Relaxed structures from a DFT study of NH3 on S's site in free-standing monolayer 2H-MoS2

They can include metastable forms and reference structures, such as a clean host or a free molecule. Learned potentials proposed many of the starting structures, and made any amorphous part.

A slab (H3Mo36NS71, charge +1, net moment 1 μB), relaxed in r2SCAN+rVV10:
111
Lattice="19.0338 0 0 -9.5169 16.4837 0 0 0 19" pbc="T T F"
S 15.796 1.801 7.524
S -1.604 4.664 7.528
S 0.007 1.794 7.63
S 3.168 1.833 7.648
S 6.342 1.832 7.625
S 9.508 1.827 7.611
S 12.665 1.823 7.592
S 4.762 4.583 7.644
S 7.922 4.583 7.622
S 11.083 4.582 7.599
S 14.247 4.591 7.575
S 0.017 7.318 7.632
S 6.342 7.331 7.64
S 9.505 7.335 7.62
S 12.674 7.342 7.599
S -3.183 7.358 7.59
S -4.762 10.086 7.609
S -1.577 10.071 7.62
S 1.597 10.062 7.641
S 4.765 10.073 7.647
S 7.927 10.08 7.639
S 11.093 10.084 7.622
S -6.346 12.823 7.624
S -3.168 12.818 7.619
S 0.009 12.812 7.626
S 3.182 12.811 7.637
S 6.359 12.825 7.648
S 9.513 12.825 7.643
S -4.756 15.565 7.625
S -1.584 15.562 7.618
S 1.589 15.557 7.617
S 4.768 15.554 7.624
S 1.626 4.559 7.651
S 3.182 7.317 7.653
S -7.936 15.566 7.652
S 7.97 15.569 7.654
Mo 17.34 2.792 9.001
Mo 14.26 2.749 9.128
Mo 12.674 5.501 9.145
Mo 15.833 5.518 9.127
Mo 0.026 0.007 9.234
Mo 12.691 0.003 9.165
Mo 15.876 0.009 9.168
Mo 1.599 2.705 9.242
Mo 4.77 2.748 9.195
Mo 7.933 2.748 9.175
Mo 11.097 2.75 9.158
Mo -0.002 5.485 9.18
Mo 3.186 5.489 9.217
Mo 6.351 5.496 9.193
Mo 9.513 5.498 9.17
Mo -1.589 8.234 9.17
Mo 1.589 8.23 9.201
Mo 4.763 8.242 9.205
Mo 7.931 8.245 9.191
Mo 11.098 8.247 9.17
Mo 14.267 8.251 9.157
Mo -6.344 10.989 9.176
Mo -3.171 10.984 9.172
Mo 0.004 10.981 9.185
Mo 3.177 10.985 9.2
Mo 6.35 10.993 9.203
Mo 9.517 10.991 9.194
Mo -7.923 13.725 9.195
Mo -4.753 13.731 9.179
Mo -1.581 13.731 9.177
Mo 1.591 13.733 9.183
Mo 4.764 13.737 9.193
Mo 7.94 13.747 9.211
Mo -6.331 16.476 9.193
Mo -3.166 16.479 9.179
Mo 0.003 16.481 9.171
H -0.005 3.577 9.32
N 0.336 1.626 10.66
S 6.364 1.825 10.738
S 9.525 1.832 10.724
S 12.694 1.843 10.708
S 15.888 1.858 10.673
S -1.655 4.564 10.692
S 7.944 4.576 10.737
S 11.106 4.581 10.714
S 14.26 4.582 10.684
S -3.191 7.324 10.71
S -0.016 7.309 10.74
S 9.524 7.324 10.734
S 12.687 7.323 10.714
S -4.758 10.068 10.726
S -1.59 10.062 10.731
S 11.109 10.068 10.737
S -6.33 12.807 10.741
S -3.166 12.812 10.732
S 0.002 12.818 10.737
S 3.173 12.825 10.749
S -4.741 15.557 10.741
S -1.577 15.564 10.731
S 1.593 15.573 10.729
S 4.765 15.585 10.728
S 3.221 1.818 10.762
S 1.606 4.579 10.793
S 4.782 4.576 10.76
S 3.178 7.328 10.765
S 6.355 7.326 10.754
S 1.583 10.068 10.752
S 4.763 10.076 10.76
S 7.937 10.072 10.754
S 6.347 12.828 10.759
S 9.524 12.815 10.758
S -7.9 15.533 10.757
S 7.934 15.598 10.761
H -0.468 2.114 11.049
H 0.859 1.314 11.476

A slab (H3Mo36NS71, charge +1, net moment 3 μB), relaxed in r2SCAN+rVV10:
111
Lattice="19.0338 0 0 -9.5169 16.4837 0 0 0 19" pbc="T T F"
S 9.505 1.831 7.346
S 12.667 1.835 7.321
S 15.818 1.819 7.269
S 11.094 4.581 7.339
S 14.264 4.594 7.325
S -1.585 4.665 7.296
S 9.514 7.322 7.346
S 12.687 7.333 7.34
S -3.175 7.353 7.341
S -4.752 10.075 7.345
S 4.754 10.056 7.348
S 7.931 10.06 7.341
S 11.11 10.065 7.34
S -6.321 12.802 7.341
S -0.002 12.815 7.349
S 3.164 12.806 7.338
S 6.339 12.793 7.321
S 9.528 12.799 7.326
S -7.853 15.521 7.291
S 4.729 15.548 7.313
S 7.898 15.53 7.268
S 1.573 15.562 7.337
S 6.334 1.836 7.373
S 3.133 1.869 7.441
S 1.601 4.52 7.444
S 4.753 4.574 7.389
S 7.923 4.579 7.359
S 0.014 7.323 7.37
S 3.173 7.307 7.377
S 6.343 7.316 7.36
S -1.58 10.074 7.352
S 1.588 10.063 7.357
S -3.165 12.819 7.351
S -4.75 15.576 7.366
S -1.59 15.569 7.354
S 0.027 1.845 7.471
Mo 17.376 2.834 8.767
Mo 9.56 16.372 8.762
Mo 6.325 16.47 8.841
Mo 3.179 -0.001 8.927
Mo 9.519 -0.001 8.903
Mo 12.684 0.004 8.879
Mo 7.935 2.748 8.916
Mo 11.098 2.746 8.892
Mo 14.273 2.743 8.862
Mo -3.186 5.516 8.883
Mo 0.006 5.496 8.932
Mo 6.35 5.494 8.929
Mo 9.518 5.494 8.905
Mo 12.686 5.499 8.89
Mo -4.76 8.247 8.901
Mo -1.586 8.247 8.91
Mo 1.59 8.243 8.926
Mo 4.764 8.239 8.919
Mo 7.934 8.239 8.906
Mo 11.101 8.239 8.9
Mo -6.339 10.982 8.902
Mo -3.169 10.988 8.907
Mo 0.004 10.988 8.91
Mo 3.175 10.986 8.905
Mo 6.343 10.98 8.894
Mo 9.522 10.98 8.891
Mo -7.917 13.714 8.883
Mo -4.751 13.729 8.908
Mo -1.582 13.735 8.909
Mo 1.586 13.733 8.898
Mo 4.762 13.725 8.879
Mo 7.928 13.731 8.862
Mo -3.166 16.481 8.922
Mo 4.775 2.751 8.955
Mo 3.185 5.498 8.959
Mo 1.567 2.732 9.082
S 12.699 1.833 10.434
S 15.904 1.829 10.386
S -1.606 4.563 10.433
S 14.272 4.573 10.431
S 6.354 12.824 10.435
S 9.513 12.818 10.431
S -7.954 15.564 10.433
S 1.596 15.569 10.45
S 4.763 15.568 10.417
S 7.95 15.601 10.386
S 3.243 1.806 10.519
S 6.375 1.824 10.487
S 9.529 1.83 10.461
S 1.601 4.639 10.528
S 4.784 4.588 10.506
S 7.947 4.58 10.474
S 11.11 4.576 10.452
S -3.181 7.329 10.456
S -0.007 7.337 10.477
S 3.183 7.349 10.49
S 6.356 7.333 10.475
S 9.521 7.325 10.461
S 12.687 7.324 10.454
S -4.757 10.072 10.462
S -1.585 10.076 10.466
S 1.591 10.082 10.471
S 4.765 10.079 10.464
S 7.935 10.076 10.453
S 11.102 10.069 10.455
S -6.344 12.81 10.456
S -3.166 12.816 10.465
S 0.007 12.822 10.462
S 3.181 12.825 10.45
S -4.749 15.553 10.473
S -1.574 15.563 10.469
H -0.285 1.312 11.036
N 0.388 2.076 11.056
H -0.102 2.879 11.448
H 1.104 1.81 11.732

A slab (H3Mo36NS71, charge +2), relaxed in HSE06:
111
Lattice="18.902 0 0 -9.451 16.3696 0 0 0 19" pbc="T T F"
S 6.293 1.829 7.532
S 9.45 1.824 7.523
S 12.606 1.828 7.531
S 3.132 1.854 7.547
S 15.766 1.852 7.548
S -1.596 4.513 7.548
S 1.598 4.518 7.547
S 4.729 4.548 7.541
S 14.175 4.549 7.542
S 7.877 4.55 7.526
S 11.026 4.551 7.526
S 0 7.248 7.535
S -3.154 7.263 7.532
S 3.157 7.267 7.531
S 6.305 7.274 7.526
S 9.452 7.275 7.524
S 12.599 7.274 7.526
S -4.728 9.999 7.523
S -1.576 9.994 7.521
S 1.578 9.995 7.521
S 4.732 10.003 7.523
S 7.879 10.002 7.526
S 11.024 10.001 7.526
S -6.311 12.731 7.531
S -3.159 12.734 7.52
S 0.001 12.732 7.517
S 3.16 12.735 7.521
S 6.314 12.734 7.532
S 9.451 12.729 7.541
S -7.911 15.455 7.548
S -4.748 15.474 7.535
S -1.582 15.467 7.521
S 1.582 15.467 7.521
S 4.75 15.473 7.536
S 7.916 15.459 7.548
S 0.001 1.819 7.63
Mo 3.122 0.017 9.089
Mo 6.294 0.007 9.075
Mo 9.451 0.003 9.068
Mo 12.608 0.007 9.075
Mo 15.781 0.017 9.089
Mo 1.59 2.739 9.112
Mo 4.729 2.734 9.099
Mo 7.876 2.732 9.076
Mo 11.024 2.732 9.075
Mo 14.168 2.736 9.097
Mo 17.312 2.735 9.113
Mo 0.001 5.423 9.089
Mo 3.162 5.461 9.097
Mo 6.308 5.46 9.082
Mo 9.451 5.458 9.075
Mo 12.596 5.46 9.082
Mo 15.745 5.456 9.099
Mo -1.577 8.175 9.075
Mo 1.579 8.176 9.075
Mo 4.731 8.185 9.075
Mo 7.878 8.184 9.075
Mo 11.025 8.184 9.075
Mo 14.174 8.183 9.076
Mo -3.152 10.911 9.068
Mo 0.001 10.909 9.065
Mo 3.154 10.912 9.068
Mo 6.305 10.911 9.076
Mo 9.452 10.906 9.082
Mo 12.6 10.908 9.075
Mo -4.734 13.643 9.075
Mo -1.578 13.643 9.065
Mo 1.579 13.643 9.065
Mo 4.735 13.644 9.075
Mo 7.88 13.635 9.099
Mo 11.025 13.629 9.097
Mo 9.453 16.352 9.112
S 3.157 1.824 10.645
S 6.315 1.817 10.631
S 9.45 1.817 10.621
S 12.584 1.817 10.63
S 15.732 1.821 10.645
S -1.582 4.55 10.645
S 7.883 4.549 10.628
S 11.019 4.549 10.627
S 1.588 4.563 10.645
S 4.747 4.559 10.642
S 14.157 4.559 10.642
S -3.155 7.288 10.631
S 0.001 7.266 10.623
S 3.159 7.292 10.63
S 6.306 7.281 10.627
S 9.452 7.275 10.625
S 12.597 7.28 10.628
S -4.723 10.003 10.621
S -1.573 10.003 10.616
S 1.575 10.003 10.616
S 4.726 10.006 10.621
S 7.875 9.997 10.628
S 11.029 9.996 10.627
S -6.29 12.717 10.63
S -3.149 12.733 10.615
S 0.001 12.732 10.61
S 3.151 12.733 10.616
S 6.293 12.721 10.631
S 9.452 12.708 10.642
S -7.867 15.441 10.645
S -4.733 15.465 10.623
S -1.575 15.459 10.616
S 1.576 15.459 10.616
S 4.734 15.465 10.624
S 7.878 15.452 10.645
N -0.002 1.818 11.082
H 0.521 1.037 11.482
H -0.94 1.756 11.483
H 0.414 2.661 11.482

A slab (H3Mo36NS71, charge +2), relaxed in HSE06:
111
Lattice="18.902 0 0 -9.451 16.3696 0 0 0 19" pbc="T T F"
S 0 1.78 7.635
S 3.146 1.83 7.661
S 6.297 1.825 7.672
S 9.451 1.823 7.671
S 12.605 1.825 7.671
S 15.756 1.83 7.66
S 7.88 4.549 7.672
S 11.022 4.549 7.671
S -1.619 4.553 7.654
S 1.619 4.553 7.654
S 4.739 4.55 7.672
S 14.163 4.55 7.672
S -3.161 7.279 7.668
S 0 7.277 7.66
S 3.162 7.279 7.668
S 6.307 7.275 7.672
S 9.451 7.274 7.673
S 12.595 7.275 7.672
S -4.732 10.004 7.668
S -1.578 10.002 7.667
S 1.578 10.002 7.666
S 4.732 10.004 7.668
S 7.879 9.999 7.671
S 11.023 9.999 7.672
S -6.308 12.727 7.669
S -3.156 12.733 7.666
S 0 12.733 7.665
S 3.156 12.732 7.665
S 6.308 12.727 7.669
S 9.451 12.721 7.672
S -7.895 15.441 7.658
S 7.896 15.441 7.657
S -4.734 15.463 7.666
S -1.578 15.464 7.666
S 1.578 15.464 7.666
S 4.734 15.463 7.665
H 0 3.643 9.115
Mo 3.131 0.009 9.208
Mo 6.294 0.004 9.215
Mo 9.451 0.002 9.215
Mo 12.608 0.004 9.214
Mo 15.772 0.009 9.207
Mo 1.583 2.703 9.218
Mo 4.717 2.73 9.224
Mo 7.874 2.731 9.221
Mo 11.028 2.731 9.22
Mo 14.186 2.73 9.223
Mo 17.319 2.702 9.217
Mo 0 5.471 9.212
Mo 3.171 5.464 9.221
Mo 6.308 5.457 9.223
Mo 9.451 5.457 9.223
Mo 12.594 5.457 9.223
Mo 15.732 5.464 9.221
Mo -1.576 8.179 9.215
Mo 1.577 8.179 9.215
Mo 4.731 8.187 9.219
Mo 7.878 8.183 9.222
Mo 11.024 8.183 9.223
Mo 14.171 8.187 9.22
Mo -3.155 10.912 9.215
Mo 0 10.912 9.213
Mo 3.155 10.912 9.214
Mo 6.305 10.911 9.219
Mo 9.451 10.908 9.223
Mo 12.597 10.911 9.22
Mo -4.734 13.642 9.215
Mo -1.578 13.643 9.213
Mo 1.578 13.643 9.212
Mo 4.734 13.642 9.214
Mo 7.88 13.635 9.223
Mo 11.022 13.635 9.224
Mo 9.451 16.362 9.188
N 0.001 1.958 10.543
S 3.139 1.813 10.773
S 6.298 1.818 10.768
S 9.451 1.818 10.767
S 12.604 1.818 10.767
S 15.764 1.812 10.773
S 7.88 4.546 10.774
S 11.023 4.546 10.773
S -1.603 4.557 10.775
S 1.604 4.558 10.775
S 4.738 4.551 10.773
S 14.165 4.55 10.773
S -3.158 7.283 10.768
S 0 7.277 10.768
S 3.158 7.284 10.768
S 6.305 7.277 10.772
S 9.451 7.275 10.773
S 12.598 7.277 10.772
S -4.727 10.006 10.768
S -1.576 10.004 10.761
S 1.576 10.004 10.761
S 4.728 10.006 10.767
S 7.876 10 10.772
S 11.026 10 10.773
S -6.3 12.728 10.769
S -3.153 12.734 10.761
S 0 12.733 10.76
S 3.154 12.734 10.761
S 6.3 12.728 10.768
S 9.451 12.721 10.775
S -7.882 15.464 10.756
S -4.738 15.465 10.758
S -1.578 15.461 10.762
S 1.579 15.461 10.761
S 4.738 15.464 10.757
S 7.881 15.464 10.755
H 0.007 1.052 11.054
H 0.002 2.563 11.365

A slab (H3Mo36NS71, charge +1, net moment 1 μB), relaxed in HSE06:
111
Lattice="18.902 0 0 -9.451 16.3696 0 0 0 19" pbc="T T F"
S 15.741 1.846 7.217
S 7.899 15.44 7.222
S 4.728 15.461 7.244
S 6.282 1.825 7.294
S 9.442 1.822 7.265
S 12.595 1.827 7.252
S -1.576 4.55 7.269
S 4.715 4.542 7.309
S 7.868 4.549 7.277
S 11.021 4.551 7.263
S 14.173 4.554 7.267
S 0.002 7.248 7.298
S -3.153 7.274 7.273
S 3.146 7.257 7.296
S 6.297 7.269 7.278
S 9.448 7.275 7.268
S 12.599 7.277 7.267
S -4.729 10.002 7.271
S -1.579 9.995 7.273
S 1.571 9.99 7.273
S 4.724 9.996 7.266
S 7.876 9.999 7.265
S 11.025 10.002 7.268
S -6.305 12.732 7.275
S -3.162 12.734 7.273
S -0.008 12.728 7.263
S 3.147 12.726 7.254
S 6.306 12.725 7.255
S 9.454 12.727 7.27
S -7.879 15.46 7.273
S -4.75 15.477 7.298
S -1.59 15.464 7.272
S 1.567 15.461 7.253
S 0.035 1.84 7.376
S 3.091 1.858 7.381
S 1.579 4.478 7.381
Mo 6.296 0.001 8.835
Mo 9.449 0 8.81
Mo 12.602 0.004 8.793
Mo 15.774 0.014 8.775
Mo 7.878 2.73 8.825
Mo 11.025 2.729 8.808
Mo 14.174 2.726 8.807
Mo 17.277 2.709 8.768
Mo 6.304 5.459 8.838
Mo 9.45 5.457 8.818
Mo 12.595 5.456 8.814
Mo 15.742 5.457 8.822
Mo -1.581 8.179 8.828
Mo 1.573 8.182 8.836
Mo 4.728 8.187 8.826
Mo 7.876 8.185 8.818
Mo 11.024 8.184 8.816
Mo 14.173 8.183 8.82
Mo -3.155 10.912 8.818
Mo -0.003 10.91 8.815
Mo 3.149 10.913 8.811
Mo 6.301 10.913 8.81
Mo 9.447 10.909 8.816
Mo 12.597 10.911 8.82
Mo -4.734 13.641 8.828
Mo -1.58 13.641 8.815
Mo 1.574 13.642 8.802
Mo 4.728 13.641 8.795
Mo 7.873 13.642 8.81
Mo 11.021 13.633 8.825
Mo 9.41 16.342 8.775
Mo 3.133 0.007 8.865
Mo 4.737 2.736 8.872
Mo -0.003 5.44 8.865
Mo 3.162 5.463 8.873
Mo 1.557 2.718 9.021
S 15.769 1.798 10.348
S 3.153 12.74 10.349
S 1.583 15.46 10.348
S 4.739 15.469 10.328
S 7.865 15.489 10.349
S 3.23 1.798 10.442
S 6.332 1.813 10.391
S 9.46 1.815 10.362
S 12.601 1.812 10.351
S -1.598 4.508 10.361
S 7.889 4.548 10.375
S 11.025 4.544 10.362
S 14.163 4.542 10.36
S 1.595 4.626 10.442
S 4.753 4.563 10.413
S -3.16 7.275 10.372
S -0.011 7.284 10.389
S 3.16 7.305 10.391
S 6.308 7.286 10.376
S 9.452 7.276 10.366
S 12.596 7.273 10.365
S -4.729 10.002 10.367
S -1.579 10.006 10.367
S 1.574 10.014 10.368
S 4.726 10.014 10.363
S 7.872 10.005 10.364
S 11.022 10 10.366
S -6.306 12.724 10.374
S -3.15 12.729 10.367
S 0.003 12.735 10.357
S 6.294 12.736 10.353
S 9.44 12.723 10.364
S -4.724 15.447 10.389
S -7.919 15.46 10.363
S -1.568 15.456 10.367
N 0.484 2.091 11.063
H 0.4 1.093 11.243
H -0.436 2.493 11.232
H 1.099 2.462 11.783

A slab (H3Mo36NS71, charge +1, net moment 1 μB), relaxed in HSE06:
111
Lattice="18.902 0 0 -9.451 16.3696 0 0 0 19" pbc="T T F"
S 15.681 1.783 7.531
S -1.588 4.634 7.54
S 0.008 1.783 7.641
S 6.297 1.819 7.632
S 9.441 1.814 7.616
S 12.575 1.809 7.598
S 7.866 4.551 7.627
S 11.005 4.55 7.604
S 14.149 4.558 7.581
S -3.16 7.307 7.597
S 0.018 7.269 7.64
S 6.297 7.28 7.646
S 9.439 7.285 7.625
S 12.586 7.291 7.605
S -4.73 10.017 7.615
S -1.566 10.002 7.627
S 1.585 9.993 7.648
S 7.872 10.01 7.645
S 11.016 10.014 7.628
S -6.304 12.735 7.631
S -3.147 12.73 7.626
S 0.007 12.723 7.633
S 3.159 12.722 7.644
S 1.576 15.449 7.623
S 4.734 15.445 7.632
S -4.725 15.458 7.632
S -1.574 15.454 7.625
S 3.145 1.821 7.656
S 1.613 4.526 7.663
S 4.727 4.551 7.651
S 3.159 7.267 7.66
S 4.731 10.003 7.654
S 6.313 12.736 7.655
S 9.447 12.737 7.651
S -7.884 15.461 7.661
S 7.915 15.462 7.664
Mo 17.214 2.769 9.004
Mo 14.158 2.728 9.126
Mo 12.586 5.462 9.142
Mo 15.724 5.48 9.125
Mo 0.025 0.007 9.237
Mo 12.601 0.002 9.164
Mo 15.763 0.005 9.17
Mo 1.591 2.686 9.245
Mo 4.736 2.729 9.194
Mo 7.878 2.729 9.173
Mo 11.019 2.73 9.155
Mo 0.001 5.452 9.184
Mo 3.164 5.452 9.217
Mo 6.306 5.458 9.192
Mo 9.447 5.46 9.167
Mo -1.578 8.178 9.169
Mo 1.577 8.175 9.201
Mo 4.73 8.185 9.204
Mo 7.876 8.188 9.189
Mo 11.021 8.189 9.168
Mo 14.168 8.194 9.155
Mo -6.301 10.913 9.174
Mo -3.15 10.909 9.17
Mo 0.003 10.906 9.184
Mo 3.154 10.909 9.199
Mo 6.305 10.916 9.202
Mo 9.45 10.915 9.192
Mo -7.869 13.631 9.195
Mo -4.721 13.637 9.178
Mo -1.571 13.636 9.175
Mo 1.579 13.638 9.182
Mo 4.73 13.64 9.192
Mo 7.884 13.651 9.21
Mo -6.287 16.363 9.194
Mo -3.145 16.365 9.177
Mo 0.002 16.367 9.169
H -0.005 3.558 9.332
N 0.337 1.614 10.653
S 6.321 1.812 10.728
S 9.458 1.819 10.714
S 12.603 1.83 10.698
S 15.769 1.844 10.667
S -1.646 4.534 10.683
S 7.889 4.545 10.726
S 11.028 4.549 10.703
S 14.161 4.55 10.673
S -3.17 7.273 10.701
S -0.016 7.263 10.734
S 6.311 7.275 10.744
S 9.458 7.273 10.723
S 12.599 7.272 10.702
S -4.726 9.999 10.716
S -1.58 9.994 10.722
S 1.571 10.001 10.743
S 7.882 10.002 10.744
S 11.032 9.998 10.726
S -6.287 12.718 10.731
S -3.145 12.724 10.722
S 0.001 12.729 10.728
S 3.149 12.736 10.74
S 9.458 12.725 10.749
S -7.845 15.425 10.75
S -4.707 15.448 10.732
S -1.567 15.456 10.722
S 1.58 15.465 10.719
S 4.728 15.475 10.72
S 3.203 1.804 10.756
S 4.749 4.544 10.751
S 1.597 4.551 10.784
S 3.157 7.279 10.756
S 4.729 10.007 10.751
S 6.301 12.738 10.75
S 7.875 15.486 10.753
H -0.465 2.1 11.043
H 0.856 1.303 11.469

A slab (H3Mo36NS71), relaxed in HSE06:
111
Lattice="18.902 0 0 -9.451 16.3696 0 0 0 19" pbc="T T F"
S 9.444 1.821 7.237
S 12.598 1.825 7.219
S 15.744 1.836 7.17
S -1.559 4.538 7.238
S 11.025 4.55 7.237
S 14.179 4.55 7.234
S -3.148 7.269 7.243
S 9.453 7.276 7.244
S 12.603 7.276 7.242
S -4.729 10.002 7.245
S -1.58 9.993 7.244
S 1.569 9.987 7.244
S 4.724 9.996 7.238
S 7.878 10.001 7.237
S 11.028 10.005 7.242
S -6.304 12.736 7.243
S -3.162 12.733 7.244
S -0.012 12.724 7.233
S 3.14 12.72 7.22
S 6.305 12.725 7.22
S 9.455 12.733 7.235
S 7.888 15.445 7.171
S -7.877 15.479 7.239
S -1.593 15.463 7.244
S 1.56 15.457 7.22
S 4.709 15.45 7.195
S 6.282 1.826 7.268
S 0.055 1.85 7.285
S 4.722 4.545 7.281
S 7.873 4.549 7.253
S 0.005 7.247 7.266
S 3.147 7.255 7.268
S 6.301 7.271 7.253
S -4.748 15.478 7.266
S 3.085 1.862 7.361
S 1.58 4.468 7.36
Mo 15.755 0.002 8.721
Mo 18.825 0.019 8.712
Mo 17.305 2.652 8.71
Mo 3.138 0.007 8.831
Mo 6.295 -0.001 8.807
Mo 4.741 2.744 8.845
Mo 7.882 2.728 8.799
Mo 11.03 2.726 8.779
Mo 14.185 2.719 8.767
Mo 0 5.442 8.83
Mo 15.749 5.446 8.782
Mo 3.172 5.462 8.845
Mo 6.308 5.46 8.812
Mo 9.456 5.457 8.792
Mo 12.603 5.452 8.785
Mo -4.723 8.18 8.792
Mo -1.578 8.176 8.797
Mo 1.572 8.18 8.806
Mo 4.729 8.189 8.799
Mo 7.879 8.188 8.792
Mo 11.028 8.186 8.79
Mo -6.303 10.916 8.792
Mo -3.154 10.911 8.79
Mo -0.004 10.909 8.786
Mo 3.147 10.911 8.78
Mo 6.301 10.918 8.779
Mo 9.448 10.916 8.785
Mo -4.734 13.643 8.797
Mo -1.581 13.639 8.786
Mo 1.571 13.638 8.769
Mo 4.722 13.639 8.756
Mo 11.016 13.644 8.783
Mo 7.873 13.653 8.768
Mo -0.003 16.368 8.78
Mo 3.147 16.368 8.755
Mo 1.53 2.702 9.002
S 9.465 1.813 10.333
S 12.615 1.807 10.314
S 15.793 1.77 10.307
S -1.587 4.466 10.31
S 7.893 4.548 10.348
S 11.034 4.54 10.333
S 14.178 4.531 10.325
S -3.152 7.26 10.34
S 6.31 7.289 10.348
S 9.456 7.278 10.339
S 12.603 7.27 10.336
S -4.728 10.002 10.338
S -1.578 10.003 10.337
S 1.573 10.012 10.338
S 4.727 10.019 10.333
S 7.874 10.013 10.333
S 11.023 10.007 10.336
S -6.314 12.737 10.34
S -3.153 12.729 10.337
S 0.002 12.733 10.327
S 3.152 12.739 10.314
S 6.297 12.749 10.315
S 9.438 12.741 10.326
S -7.951 15.489 10.311
S -1.569 15.454 10.338
S 1.583 15.458 10.314
S 4.734 15.465 10.284
S 7.854 15.521 10.309
S 3.23 1.793 10.409
S 6.331 1.813 10.362
S 1.593 4.629 10.408
S 4.755 4.564 10.387
S -0.011 7.28 10.358
S 3.16 7.304 10.362
S -4.727 15.448 10.358
N 0.558 2.139 11.083
H 0.463 1.135 11.21
H -0.375 2.526 11.199
H 1.147 2.499 11.83

A slab (H3Mo36NS71, net moment 2 μB), relaxed in HSE06:
111
Lattice="18.902 0 0 -9.451 16.3696 0 0 0 19" pbc="T T F"
S 15.711 1.813 7.299
S -1.567 4.599 7.331
S -7.825 15.438 7.327
S 7.85 15.425 7.298
S 6.285 1.824 7.4
S 9.441 1.818 7.373
S 12.585 1.817 7.351
S 4.717 4.541 7.415
S 7.867 4.546 7.384
S 11.019 4.547 7.364
S 14.172 4.554 7.355
S -3.149 7.29 7.363
S 0.011 7.262 7.395
S 3.147 7.255 7.403
S 6.296 7.267 7.385
S 9.448 7.273 7.37
S 12.601 7.279 7.362
S -4.721 10.005 7.366
S -1.571 10.001 7.374
S 1.574 9.993 7.381
S 4.72 9.992 7.375
S 7.874 9.995 7.365
S 11.03 10 7.362
S -6.286 12.723 7.362
S -3.149 12.733 7.373
S -0.003 12.727 7.373
S 3.143 12.722 7.364
S 6.292 12.715 7.352
S 9.456 12.722 7.356
S -4.729 15.473 7.392
S -1.583 15.461 7.379
S 1.565 15.455 7.363
S 4.716 15.453 7.35
S 0.029 1.835 7.457
S 3.101 1.857 7.473
S 1.584 4.482 7.475
Mo 17.258 2.765 8.811
Mo 9.451 16.288 8.808
Mo 12.597 -0.001 8.901
Mo 15.756 0.002 8.877
Mo 7.879 2.728 8.932
Mo 11.025 2.727 8.911
Mo 14.168 2.722 8.888
Mo -3.154 5.47 8.901
Mo 6.305 5.457 8.944
Mo 9.452 5.456 8.92
Mo 12.599 5.458 8.906
Mo -4.726 8.187 8.913
Mo -1.577 8.185 8.925
Mo 1.575 8.185 8.941
Mo 4.728 8.184 8.934
Mo 7.877 8.184 8.921
Mo 11.027 8.184 8.912
Mo -6.298 10.91 8.913
Mo -3.149 10.912 8.919
Mo 0 10.911 8.924
Mo 3.149 10.911 8.922
Mo 6.3 10.91 8.912
Mo 9.452 10.908 8.907
Mo -7.864 13.632 8.901
Mo -4.724 13.637 8.923
Mo -1.575 13.639 8.923
Mo 1.574 13.639 8.915
Mo 4.724 13.636 8.901
Mo 7.868 13.635 8.889
Mo -3.148 16.367 8.938
Mo -0.001 16.367 8.92
Mo 3.151 0.001 8.95
Mo 4.737 2.734 8.974
Mo 0.004 5.453 8.954
Mo 3.161 5.458 8.977
Mo 1.553 2.714 9.102
S 12.608 1.816 10.449
S 15.779 1.818 10.422
S -1.597 4.517 10.447
S 14.175 4.541 10.44
S 9.447 12.733 10.441
S -7.912 15.46 10.446
S 4.736 15.465 10.435
S 7.888 15.482 10.422
S 3.219 1.792 10.532
S 6.329 1.81 10.494
S 9.462 1.816 10.468
S 7.891 4.548 10.48
S 11.033 4.545 10.46
S 1.588 4.612 10.539
S 4.75 4.558 10.516
S -3.158 7.274 10.463
S -0.01 7.285 10.487
S 3.158 7.299 10.497
S 6.311 7.285 10.481
S 9.457 7.277 10.465
S 12.601 7.273 10.458
S -4.726 10.002 10.463
S -1.578 10.005 10.47
S 1.575 10.012 10.477
S 4.73 10.012 10.47
S 7.879 10.008 10.461
S 11.025 10.003 10.459
S -6.304 12.726 10.463
S -3.149 12.727 10.469
S 0.003 12.732 10.468
S 3.155 12.737 10.461
S 6.303 12.737 10.45
S -4.72 15.444 10.484
S -1.567 15.454 10.475
S 1.583 15.46 10.46
H -0.347 1.361 11.028
N 0.39 2.061 11.066
H -0.017 2.885 11.499
H 1.097 1.704 11.702
